Relaxed structures: AuTi on amorphous ZrO2

The learned potential PET-MAD made the oxide and the electrode by melting and quenching. DFT then relaxed the atoms toward forces of 0.1 eV/Å.

A periodic stack of oxide and electrode (Au35O84Ti35Zr42), relaxed in r2SCAN:
196
Lattice="10.5 0 0 0 10.5 0 0 0 25.7753" pbc="T T T"
Zr 2.094 2.782 0.169
Zr 7.577 3.295 0.184
Zr 9.643 5.842 0.176
Zr 9.868 0.155 0.287
O 3.304 4.449 0.43
O 1.075 6.455 0.434
O 0.442 9.036 0.365
O 3.713 6.947 0.908
O 5.987 4.592 1.136
O 5.918 10.007 1.078
O 0.926 1.339 1.226
O 8.712 1.732 1.174
O 6.237 2.037 1.313
O 6.313 7.397 1.347
O 3.109 9.481 1.329
O 3.619 1.828 1.356
O 8.617 4.494 1.549
O 1.06 4.02 1.621
Zr 2.428 5.589 1.929
O 9.097 6.884 1.881
O 8.71 9.657 1.864
Zr 7.366 0.568 2.484
Zr 4.618 8.339 2.466
Zr 10.034 2.962 2.625
Zr 7.26 5.933 2.59
Zr 2.356 0.59 2.664
Zr 5.054 3.084 2.725
O 3.777 4.645 3.092
Zr 9.548 8.303 3.347
O 2.853 7.137 3.37
O 0.733 9.678 3.477
O 5.461 6.759 3.627
O 6.059 1.571 3.701
O 8.894 1.583 3.702
O 6.641 4.223 3.692
O 6.042 9.398 3.704
O 1.073 1.891 3.765
O 3.568 1.891 3.831
O 9.937 4.399 3.932
O 3.493 9.775 3.879
O 8.007 7.038 4.18
O 0.379 7.214 4.642
O 8.77 9.582 4.683
Zr 4.968 0.479 5.006
Zr 10.196 0.55 4.976
Zr 4.04 5.725 4.959
Zr 2.113 8.496 4.973
O 2.002 4.804 5.171
Zr 6.435 7.909 5.258
Zr 2.443 2.769 5.41
O 4.51 3.77 5.448
Zr 0.011 5.372 5.552
O 4.177 7.788 5.603
Zr 6.634 3.748 5.762
O 1.435 10.295 5.85
O 0.444 2.448 6.031
O 6.039 5.88 5.992
O 6.489 1.747 6.138
O 3.584 1.229 6.289
O 8.604 4.351 6.309
O 5.83 9.7 6.359
O 9.421 0.419 7.071
Ti 2.561 0.064 7.424
Zr 7.286 0.473 7.489
Ti 4.415 8.49 7.481
Ti 0.109 1.989 7.799
Au 1.613 7.953 7.769
Ti 6.085 6.15 7.918
Au 9.618 6.924 8.035
Ti 8.75 4.394 8.184
Au 0.937 4.839 8.345
Au 3.495 5.945 8.288
Au 7.365 8.39 8.498
Ti 9.915 9.597 8.559
Au 6.263 3.663 8.691
Au 2.779 2.738 8.784
Au 4.659 0.14 9.301
Au 8.478 2.1 9.55
Au 1.333 0.39 9.74
Au 2.974 8.613 10.15
Ti 0.339 3.033 10.268
Au 7.778 6 10.29
Ti 4.891 5.318 10.469
Ti 0.68 6.947 10.507
Ti 6.922 0.329 10.614
Au 4.893 2.511 10.75
Ti 5.759 8.121 10.655
Au 8.705 8.844 10.914
Au 2.247 4.855 11.141
Ti 7.388 3.672 11.613
Au 9.89 0.866 11.728
Au 2.361 1.822 11.857
Au 9.856 4.953 11.983
Ti 0.9 9.008 11.979
Ti 4.318 10.355 12.099
Ti 3.621 7.195 12.218
Au 6.2 5.74 12.729
Ti 8.758 7.21 12.876
Ti 4.041 3.917 13.002
Au 6.188 1.655 13.06
Ti 8.042 10.274 13.309
Ti 1.088 3.468 13.403
Ti 1.381 6.375 13.408
Au 5.988 8.452 13.477
Au 8.883 2.751 13.661
Ti 0.824 0.406 13.949
Au 2.998 9.129 14.039
Au 3.236 1.581 14.532
Au 10.404 8.412 14.583
Au 4.163 6.302 14.7
Ti 6.17 3.733 14.77
Ti 9.88 5.157 14.967
Ti 5.433 0.089 15.064
Au 7.446 6.395 15.115
Ti 7.911 1.337 15.737
Au 0.357 2.53 15.742
Ti 3.128 4.103 15.651
Ti 7.849 9.111 15.78
Au 1.67 6.53 16.044
Au 5.038 8.349 16.433
Au 10.165 10.473 16.561
Au 2.267 9.276 16.72
Au 5.085 2.186 16.845
Au 5.628 5.034 16.985
Ti 2.313 1.5 17.251
Au 8.647 5.234 17.332
Ti 10.072 7.664 17.468
Ti 1.186 4.304 17.561
Ti 7.143 7.454 17.876
Ti 6.136 10.476 17.856
Ti 9.494 2.791 18.138
Ti 3.716 3.609 18.626
Ti 8.61 9.779 18.563
O 2.202 0.835 19.036
O 7.412 0.876 19.011
O 0.235 6.867 19.032
O 2.901 7.604 19.195
O 1.929 4.612 19.421
O 9.989 1.575 19.551
Zr 2.954 9.506 19.58
O 5.067 9.961 19.58
O 4.672 4.978 19.694
O 6.623 6.928 19.652
O 8.569 3.738 19.821
Zr 6.726 4.851 19.817
Zr 1.368 2.48 20.025
Zr 10.252 5.119 20.048
Zr 3.231 6.174 20.467
O 3.471 2.628 20.568
Zr 10.252 8.128 20.598
Zr 6.48 8.703 20.567
O 8.558 9.318 20.563
Zr 8.262 1.821 20.706
Zr 5.014 1.244 20.788
O 6.346 2.882 20.768
O 1.275 9.486 20.804
O 9.092 6.433 21.253
O 1.274 6.639 21.405
O 4.516 7.612 21.455
O 6.832 0.317 21.638
O 0.298 3.876 21.6
O 3.606 10.202 21.718
O 6.726 5.273 21.9
O 9.583 0.954 22.116
O 2.953 4.868 22.102
O 1.572 1.769 22.19
O 8.305 3.005 22.576
O 7.267 8.186 22.617
O 4.913 2.001 22.656
Zr 1.26 10.331 22.691
Zr 3.18 2.982 22.805
O 10.186 8.921 22.767
Zr 8.416 9.909 22.804
Zr 6.353 3.486 22.931
Zr 8.068 6.322 23.072
Zr 1.467 5.747 23.191
Zr 4.188 8.58 23.183
Zr 10.2 2.737 23.295
O 10.014 5.819 23.814
O 4.635 4.26 23.908
O 2.814 7.006 24.025
O 1.549 3.747 24.106
O 2.471 9.447 24.063
O 5.346 9.864 24.341
O 0.258 0.976 24.37
O 7.133 4.829 24.488
O 5.453 7.318 24.456
O 3.309 1.784 24.627
O 6.517 2.126 24.619
O 8.226 10.021 24.833
O 9.488 3.532 25.084
O 8.269 7.157 25.077
Zr 4.95 5.541 25.405
Zr 5.053 1.031 25.522
Zr 6.766 8.573 25.496
Zr 2.174 8.242 25.759

A periodic stack of oxide and electrode (Au35O84Ti35Zr42), relaxed in r2SCAN:
196
Lattice="10.5 0 0 0 10.5 0 0 0 26.1658" pbc="T T T"
Zr 6.536 8.682 0.113
Zr 3.895 0.216 0.281
O 10.443 5.606 0.32
Zr 7.79 2.115 0.373
Zr 3.575 3.635 0.541
O 7.004 0.197 0.847
O 7.302 4.106 1.069
O 1.706 2.993 1.154
O 5.814 6.929 1.162
Zr 9.601 7.123 1.178
O 4.794 9.237 1.315
O 9.641 2.981 1.384
O 2.105 0.218 1.495
O 4.53 1.862 1.535
O 2.378 7.836 1.743
O 7.979 8.482 1.801
O 3.906 5.086 1.905
O 10.199 0.326 1.996
Zr 4.197 7.472 2.358
Zr 8.237 10.284 2.515
O 7.603 1.899 2.591
Zr 0.791 2.075 2.683
O 8.737 5.973 2.817
Zr 8.316 3.888 2.909
O 10.424 8.013 2.923
Zr 1.602 9.227 2.979
Zr 5.489 1.446 3.418
O 2.455 3.058 3.674
O 6.517 10.16 3.667
O 5.711 3.449 3.833
O 3.524 8.918 3.76
O 10.11 3.3 3.873
Zr 3.816 4.634 3.884
O 5.043 6.453 4.131
O 1.3 0.622 4.182
O 2.48 6.073 4.27
Zr 9.085 7.316 4.291
O 9.102 9.736 4.528
O 4.013 1.01 4.777
O 8.024 4.259 4.905
O 7.382 7.871 5.243
O 1.294 8.701 5.235
O 6.732 1.483 5.358
O 10.091 6.112 5.496
Zr 2.342 2.284 5.59
Zr 7.292 10.058 5.643
Zr 3.416 9.664 5.683
O 4.104 3.685 5.775
Zr 6.431 3.375 5.931
Zr 9.897 3.827 5.898
Zr 1.597 6.548 5.934
Zr 5.617 7.149 5.945
Zr 0.167 10.385 6.03
O 0.184 1.963 6.09
O 1.502 4.254 6.07
O 5.413 9.454 6.304
O 3.572 7.577 6.444
O 2.149 0.443 6.662
O 6.068 5.336 6.675
O 8.804 10.379 7.034
O 8.291 3.18 7.145
Ti 3.445 4.215 7.492
Ti 5.285 10.03 8.282
Ti 3.568 7.723 8.418
Ti 2.684 0.237 8.558
Au 5.154 2.416 8.591
Ti 6.103 5.217 8.617
Au 9.196 7.009 8.565
Au 0.932 8.662 8.571
Au 1.612 5.781 8.659
Au 6.579 7.924 8.751
Ti 8.711 9.707 8.763
Ti 8.052 2.667 8.93
Au 2.212 2.708 9.178
Au 0.183 0.678 9.757
Ti 3.871 4.706 10.126
Au 10.35 3.493 10.191
Au 6.95 0.674 10.282
Au 8.159 5.087 10.301
Au 4.107 0.711 10.744
Ti 0.061 6.498 10.728
Ti 5.979 3.443 10.93
Au 2.72 7.065 10.905
Au 5.817 6.508 10.982
Ti 1.66 9.587 11.44
Ti 4.565 8.798 11.628
Ti 9.183 0.037 11.947
Au 1.837 4.662 11.927
Ti 1.147 1.806 12.089
Ti 8.409 2.865 12.076
Au 7.182 8.706 12.234
Au 3.789 2.766 12.547
Au 9.995 8.117 12.621
Au 9.768 5.034 12.813
Ti 6.232 0.84 12.927
Ti 4.427 5.539 12.936
Ti 7.394 6.126 13.098
Ti 3.349 0.032 13.382
Ti 2.417 7.714 13.46
Au 6.342 3.55 13.613
Ti 0.701 10.028 14.138
Au 9.307 1.526 14.218
Ti 5.306 8.025 14.33
Ti 1.341 4.608 14.542
Au 1.744 2.033 14.648
Ti 8.374 9.39 14.63
Ti 8.763 4.229 15.15
Au 0.111 6.942 15.051
Ti 4.174 2.768 15.199
Au 3.572 5.719 15.344
Au 5.184 0.228 15.419
Au 7.811 6.921 15.675
Au 2.99 9.04 15.706
Ti 7.108 1.967 15.755
Ti 6.093 5.004 15.763
Ti 0.171 2.423 16.729
Au 9.004 0.479 16.913
Au 0.46 9.02 16.87
Au 6.924 9.186 16.972
Au 2.901 1.02 17.119
Au 10.415 5.033 17.111
Au 4.938 7.329 17.095
Au 2.542 3.991 17.231
Ti 2.022 6.88 17.181
Au 5.305 3.145 17.54
Ti 8.22 3.358 17.776
Au 7.222 5.724 18.242
Ti 8.997 7.77 18.19
Ti 4.698 9.966 18.238
Ti 0.621 0.334 18.744
O 2.233 6.784 19.075
Ti 2.171 2.357 19.23
Zr 7.73 0.196 19.366
O 8.015 2.473 19.578
O 3.714 9.159 19.592
O 5.675 0.295 19.709
O 8.078 8.724 19.722
O 5.195 3.726 19.783
Zr 0.692 5.456 19.773
O 9.989 7.091 19.762
O 9.756 0.412 20.193
O 1.287 3.514 20.428
Zr 9.931 2.591 20.606
Zr 6.929 3.933 20.636
Zr 3.224 7.518 20.699
O 3.37 2.193 20.752
O 9.602 4.634 20.945
Zr 3.895 0.287 21.018
Zr 3.723 4.255 21.087
O 4.674 6.194 21.054
Zr 8.494 7.302 21.179
O 2.091 5.741 21.454
O 7.384 5.614 21.671
O 1.867 8.562 21.807
Zr 0.479 10.125 21.764
O 9.582 8.733 22.119
O 8.223 2.889 22.222
O 4.4 9.057 22.217
O 5.463 4.056 22.302
O 6.796 7.999 22.271
O 7.769 0.299 22.359
O 0.096 1.687 22.403
O 5.128 1.101 22.596
O 2.398 0.334 22.706
Zr 5.79 6.344 22.942
O 3.117 3.739 23.025
O 9.326 6.539 23.114
Zr 8.887 4.579 23.189
Zr 6.22 9.799 23.175
O 3.66 6.807 23.446
Zr 1.936 2.159 23.469
Zr 8.827 1.284 23.711
O 0.458 4.217 23.669
Zr 1.956 5.668 23.679
Zr 2.863 8.769 23.683
Zr 5.253 2.725 23.86
O 10.404 10.147 23.946
O 7.09 5.05 24.088
O 1.235 7.492 24.128
Zr 9.513 8.235 24.214
O 7.734 9.289 24.58
O 6.854 1.814 24.673
O 5.833 7.223 24.783
O 8.981 3.271 24.898
O 5.047 9.797 24.924
O 3.675 1.959 25.026
O 0.966 1.867 25.111
O 2.377 9.86 25.313
O 2.292 4.629 25.44
O 5.09 4.178 25.456
O 9.159 0.883 25.752
Zr 0.306 3.774 25.924
O 8.187 6.995 25.864
Zr 6.573 5.584 26.001
Zr 0.519 0.035 26.104
O 10.296 8.651 26.158

A periodic stack of oxide and electrode (Au35O84Ti35Zr42), relaxed in r2SCAN:
196
Lattice="10.5 0 0 0 10.5 0 0 0 26.2024" pbc="T T T"
Zr 3.508 8.568 0.138
O 4.637 10.18 0.118
Zr 8.116 2.253 0.249
O 4.145 3.072 0.229
Zr 1.802 5.463 0.225
Zr 8.234 9.066 0.169
O 0.802 0.688 0.481
Zr 2.218 2.206 0.81
O 6.224 1.599 0.937
O 6.615 4.433 0.939
O 4.573 6.785 0.877
O 8.642 0.439 0.996
O 7.788 6.76 1.145
O 2.161 7.269 1.263
O 0.051 5.831 1.495
O 6.606 9.035 1.481
O 2.013 4.037 1.67
Zr 8.718 5.016 1.822
O 3.717 1.276 1.993
Zr 5.245 3.339 1.978
O 8.941 2.861 2.063
O 9.339 8.775 2.054
Zr 10.195 0.334 2.271
O 3.876 9.069 2.34
Zr 5.504 0.057 2.357
O 1.283 1.677 2.706
Zr 0.391 7.389 2.814
Zr 3.873 6.973 2.932
O 1.113 9.434 2.909
O 4.155 4.71 3.026
Zr 7.491 7.959 3.045
O 5.821 1.987 3.413
O 9.017 6.585 3.428
O 5.869 6.724 3.387
Zr 2.611 0.299 3.503
O 7.46 4.293 3.499
O 2.037 6.221 3.597
Zr 2.156 3.972 3.843
O 6.892 9.748 3.856
O 0.08 4.004 3.976
O 9.562 1.023 4.105
Zr 8.992 3.045 4.342
O 3.134 2.342 4.442
O 4.394 0.022 4.505
Zr 6.616 5.421 4.94
O 3.583 7.795 4.9
O 0.354 7.381 5.049
Zr 5.03 2.088 5.338
O 7.334 7.506 5.308
O 1.748 10.436 5.382
O 5.506 4.004 5.69
O 2.417 4.763 5.711
O 8.424 5.085 5.762
Zr 2.119 6.687 5.762
O 6.795 1.206 5.926
O 9.136 9.373 5.944
Zr 7.062 9.752 5.925
Zr 10.405 0.394 5.981
Zr 9.145 6.989 6.043
O 9.651 2.368 6.24
Zr 3.63 9.597 6.319
O 5.423 9.066 6.764
O 3.977 1.106 6.927
O 2.443 8.15 7.239
Ti 9.864 2.955 7.987
Au 1.846 3.805 8.135
Au 10.139 5.544 8.338
Ti 3.26 1.724 8.514
Au 7.036 2.347 8.454
Au 0.765 0.663 8.703
Au 6.619 4.982 8.674
Au 6.649 7.63 8.71
Au 9.381 8.2 8.688
Ti 1.466 8.568 8.828
Au 7.494 10.188 9.092
Au 2.391 6.007 9.6
Au 4.324 3.855 10.097
Au 5.198 1.053 10.168
Au 9.142 1.791 10.249
Ti 4.896 6.454 10.404
Ti 2.692 0.054 10.553
Ti 1.232 2.886 10.648
Ti 8.415 4.931 10.676
Ti 10.48 6.739 10.685
Au 4.997 8.943 10.726
Ti 10.284 9.741 10.89
Ti 6.872 2.939 11.119
Au 8.099 7.886 11.317
Ti 2.355 8.147 11.428
Au 7.455 0.042 12.049
Ti 3.623 2.256 12.02
Ti 2.715 5.154 12.218
Au 10.476 4.653 12.396
Au 5.94 5.24 12.372
Ti 9.529 1.685 12.81
Au 1.468 0.27 12.924
Ti 4.326 10.207 13.024
Au 0.674 7.33 13.299
Ti 6.306 8.233 13.297
Au 5.902 1.94 13.541
Ti 1.502 2.792 13.535
Au 8.068 3.724 13.452
Ti 8.518 6.336 13.585
Au 3.595 7.409 13.664
Ti 9.354 9.191 13.706
Au 4.044 3.893 14.273
Ti 7.426 0.167 14.846
Au 1.647 5.318 14.887
Ti 1.881 9.166 15.013
Ti 3.429 1.213 15.083
Au 5.603 6.19 15.052
Ti 0.075 1.25 15.307
Ti 9.928 3.951 15.499
Ti 4.808 9.139 15.493
Ti 6.655 3.67 15.6
Ti 7.625 8.035 15.621
Ti 10.306 6.964 16.075
Ti 2.155 3.15 16.249
Au 9.819 9.511 16.445
Au 5.714 1.308 16.585
Au 2.769 7.148 16.627
Au 8.439 1.978 16.736
Au 7.877 5.716 16.747
Au 4.513 3.968 17.176
Au 1.609 0.504 17.269
Ti 5.293 6.467 17.656
Au 6.157 9.067 17.697
Ti 1.95 5.011 18.035
Ti 0.216 2.672 18.127
Au 3.529 9.333 18.223
Ti 3.677 1.63 18.262
Au 10.007 5.737 18.359
Ti 8.482 8.526 18.55
Ti 0.882 8.692 18.693
Zr 6.627 0.874 19.308
O 7.753 2.529 19.393
O 8.366 10.273 19.546
O 5.228 6.253 19.572
O 4.795 2.192 19.868
O 2.468 4.941 19.936
O 0.141 2.717 20.068
Zr 4.406 4.384 20.054
O 1.577 7.513 20.062
O 7.79 7.868 20.319
O 0.704 9.96 20.297
Zr 5.594 8.209 20.417
O 9.47 5.074 20.841
O 5.688 10.232 20.804
Zr 8.691 3.129 20.963
Zr 0.875 5.778 21.027
Zr 9.315 9.52 21.146
Zr 1.159 1.389 21.3
O 7.015 4.647 21.382
Zr 2.116 8.772 21.538
O 2.887 0.139 21.602
O 2.834 2.638 21.632
O 3.996 8.014 21.737
O 9.417 1.172 21.762
Zr 8.085 6.387 21.753
O 9.971 7.533 21.771
Zr 4.537 1.263 21.857
O 6.685 1.99 21.993
O 4.442 4.848 22.098
O 6.292 7.37 22.371
O 0.966 4.458 22.72
O 1.882 7.025 22.743
O 7.911 9.658 22.684
O 0.599 9.575 22.858
O 8.53 3.425 23.102
Zr 6.258 3.81 23.131
O 1.059 1.774 23.271
Zr 4.037 6.456 23.257
Zr 8.055 1.137 23.446
O 5.052 0.145 23.549
O 4.527 2.669 23.548
O 9.01 6.136 23.572
Zr 2.497 3.311 23.676
Zr 0.089 7.65 23.849
Zr 6.232 8.977 23.771
Zr 9.956 4.37 24.302
O 5.865 5.38 24.307
O 3.042 5.281 24.633
Zr 0.911 0.241 24.713
O 6.8 2.447 24.718
O 4.609 7.834 24.663
O 9.421 1.557 24.869
O 7.2 10.387 25.028
O 2.758 1.409 25.073
O 0.45 6.126 25.104
O 7.199 7.789 25.109
O 2.033 9.014 25.068
O 9.871 9.052 25.135
Zr 4.987 1.406 25.34
O 1.193 3.577 25.401
O 8.926 4.2 26.015
Zr 6.209 6.245 26.104

A periodic stack of oxide and electrode (Au35O84Ti35Zr42), relaxed in r2SCAN:
196
Lattice="10.5 0 0 0 10.5 0 0 0 26.306" pbc="T T T"
O 4.603 2.208 0.028
O 2.638 0.178 0.314
Zr 9.873 3.824 0.421
Zr 8.779 8.794 0.416
Zr 6.935 5.394 0.462
Zr 3.691 7.02 0.484
O 4.957 8.683 0.505
O 8.601 2.058 0.634
O 1.103 2.47 0.706
O 1.981 7.992 0.944
Zr 6.525 1.969 1.065
O 0.088 10.205 1.137
O 7.301 7.527 1.304
O 0.767 4.852 1.367
O 5.197 5.967 1.455
O 9.82 7.524 1.582
O 5.401 0.443 1.69
O 6.262 3.831 1.848
O 7.954 9.958 1.824
O 8.48 5.061 1.863
O 3.247 3.552 2.058
Zr 2.093 9.738 2.131
Zr 9.447 0.935 2.367
Zr 0.982 6.598 2.398
Zr 5.972 9.063 2.374
O 3.16 6.53 2.604
O 9.813 2.991 2.684
Zr 1.365 3.165 2.924
Zr 4.448 4.841 2.995
O 1.347 0.975 3.143
O 7.526 1.708 3.082
Zr 8.361 6.955 3.135
O 3.925 9.19 3.067
Zr 7.782 3.761 3.406
O 1.438 8.414 3.488
O 6.343 7.528 3.71
O 1.535 4.95 3.822
O 10.191 6.521 3.978
O 9.629 0.544 4.331
O 5.724 3.829 4.267
O 7.909 5.438 4.513
Zr 3.198 7.641 4.462
O 6.352 10.089 4.466
O 8.618 8.348 4.614
O 3.874 1.785 4.899
O 3.722 5.535 4.935
O 1.2 2.834 5.1
Zr 1.003 0.782 5.281
Zr 7.861 0.998 5.289
O 8.212 3.033 5.306
O 2.529 9.864 5.492
Zr 4.512 0.025 5.554
O 4.666 8.328 5.6
Zr 6.763 8.319 5.675
Zr 1.851 4.85 5.823
Zr 10.095 7.487 5.838
O 1.745 7.183 5.897
Zr 4.944 3.133 5.983
O 0.187 9.478 6.247
O 6.098 1.455 6.398
Zr 8.175 4.7 6.562
O 10.396 5.401 6.685
O 8.102 6.886 6.684
O 7.864 9.859 6.695
O 3.163 3.646 6.879
O 6.139 4.619 7.023
Ti 1.932 8.846 7.268
Ti 9.558 10.136 7.685
Ti 6.511 0.255 8.021
Au 8.887 2.106 8.129
Au 5.114 8.058 8.155
Au 3.878 0.223 8.322
Ti 2.762 2.636 8.458
Ti 8.031 7.234 8.582
Ti 5.343 5.296 8.687
Ti 0.123 5.641 8.684
Au 2.78 6.435 8.877
Au 1.276 0.349 9.072
Au 8.282 4.581 9.446
Ti 10.489 8.346 9.551
Au 0.49 3.042 9.7
Au 4.886 2.925 10.037
Au 8.148 9.644 10.059
Ti 2.945 8.764 10.213
Ti 7.46 2.134 10.337
Au 5.536 0.173 10.598
Ti 5.97 7.944 10.57
Ti 2.592 4.452 10.686
Ti 10.079 0.808 11.098
Ti 3.115 1.045 11.245
Ti 6.327 5.03 11.267
Au 0.932 6.757 11.315
Ti 8.459 6.847 11.283
Ti 9.758 4.319 11.824
Au 4.029 6.547 11.756
Au 9.635 8.877 12.402
Au 1.257 2.227 12.542
Ti 4.365 9.156 12.632
Ti 1.61 9.561 12.609
Ti 7.224 10.084 12.677
Au 8.186 2.405 12.791
Au 4.364 3.884 12.826
Au 1.688 4.906 13.148
Au 5.107 1.236 13.303
Ti 6.527 7.316 13.29
Ti 7.636 4.773 13.779
Ti 9.845 6.508 13.759
Au 10.009 0.673 14.041
Ti 4.053 6.528 14.397
Ti 10.251 3.587 14.56
Ti 2.72 0.814 14.752
Au 8.251 8.746 14.864
Au 2.832 8.729 14.957
Au 7.408 1.015 15.132
Au 2.722 3.414 15.207
Ti 5.54 9.406 15.165
Au 5.538 4.619 15.405
Au 1.471 6.341 15.449
Ti 0.319 9.166 15.473
Ti 5.119 1.95 16.006
Ti 6.968 6.755 16.114
Au 9.341 5.618 16.253
Au 0.608 1.767 16.401
Au 8.495 3.052 16.873
Au 4.395 7.548 17.131
Ti 9.078 0.327 17.39
Ti 0.707 4.202 17.39
Au 3.271 5.08 17.409
Au 9.454 8.076 17.47
Au 6.816 9.076 17.551
Ti 4.049 10.21 17.633
Au 1.521 9.924 17.708
Ti 2.93 2.26 17.769
Ti 1.523 7.284 17.875
Au 6.542 1.204 18.088
Au 5.612 3.71 18.09
O 9.637 0.519 19.078
O 0.553 4.32 19.318
O 4.209 9.78 19.568
O 2.84 2.612 19.678
O 1.663 6.922 19.777
O 7.492 5.239 19.905
Zr 2.53 4.598 20.072
O 5.785 7.73 20.12
Zr 3.544 7.869 20.153
Zr 9.25 4.492 20.315
Zr 2.876 0.706 20.453
O 4.031 5.899 20.466
O 8.438 2.664 20.591
O 7.384 0.436 20.948
Zr 5.923 9.622 20.89
Zr 9.493 0.879 20.986
Zr 6.411 2.321 21.038
Zr 6.073 5.954 21.069
O 2.085 9.349 21.227
O 4.792 1.016 21.266
O 9.873 6.155 21.317
Zr 0.459 7.797 21.373
O 0.944 1.572 21.548
O 9.688 9.339 21.483
O 5.525 4.019 21.635
O 4.411 8.687 22.02
O 2.278 4.248 22.08
O 9.755 3.892 22.393
O 6.967 8.69 22.548
O 2.064 7.173 22.554
O 7.496 5.59 22.868
O 4.991 6.213 22.941
O 8.863 0.765 23.034
O 6.87 2.529 23.142
Zr 0.959 3.016 23.059
Zr 2.836 8.971 23.309
O 10.015 7.613 23.429
Zr 8.773 9.232 23.429
Zr 9.473 5.633 23.536
Zr 5.965 4.345 23.757
Zr 2.86 5.627 23.8
Zr 5.743 7.852 24.027
O 1.395 10.061 24.117
O 4.045 3.988 24.247
O 0.937 4.933 24.162
O 4.606 9.693 24.275
Zr 8.075 1.776 24.618
O 2.083 2.165 24.607
O 3.507 7.474 24.674
O 10.04 2.518 24.863
O 7.643 8.306 24.982
O 5.93 6.142 25.219
O 9.344 10.249 25.249
O 8.966 5.268 25.524
Zr 0.777 0.734 25.609
O 6.636 0.745 25.617
O 6.933 3.585 25.56
Zr 4.604 0.118 26.043
O 2.912 5.324 25.981
Zr 2.974 3.274 26.12
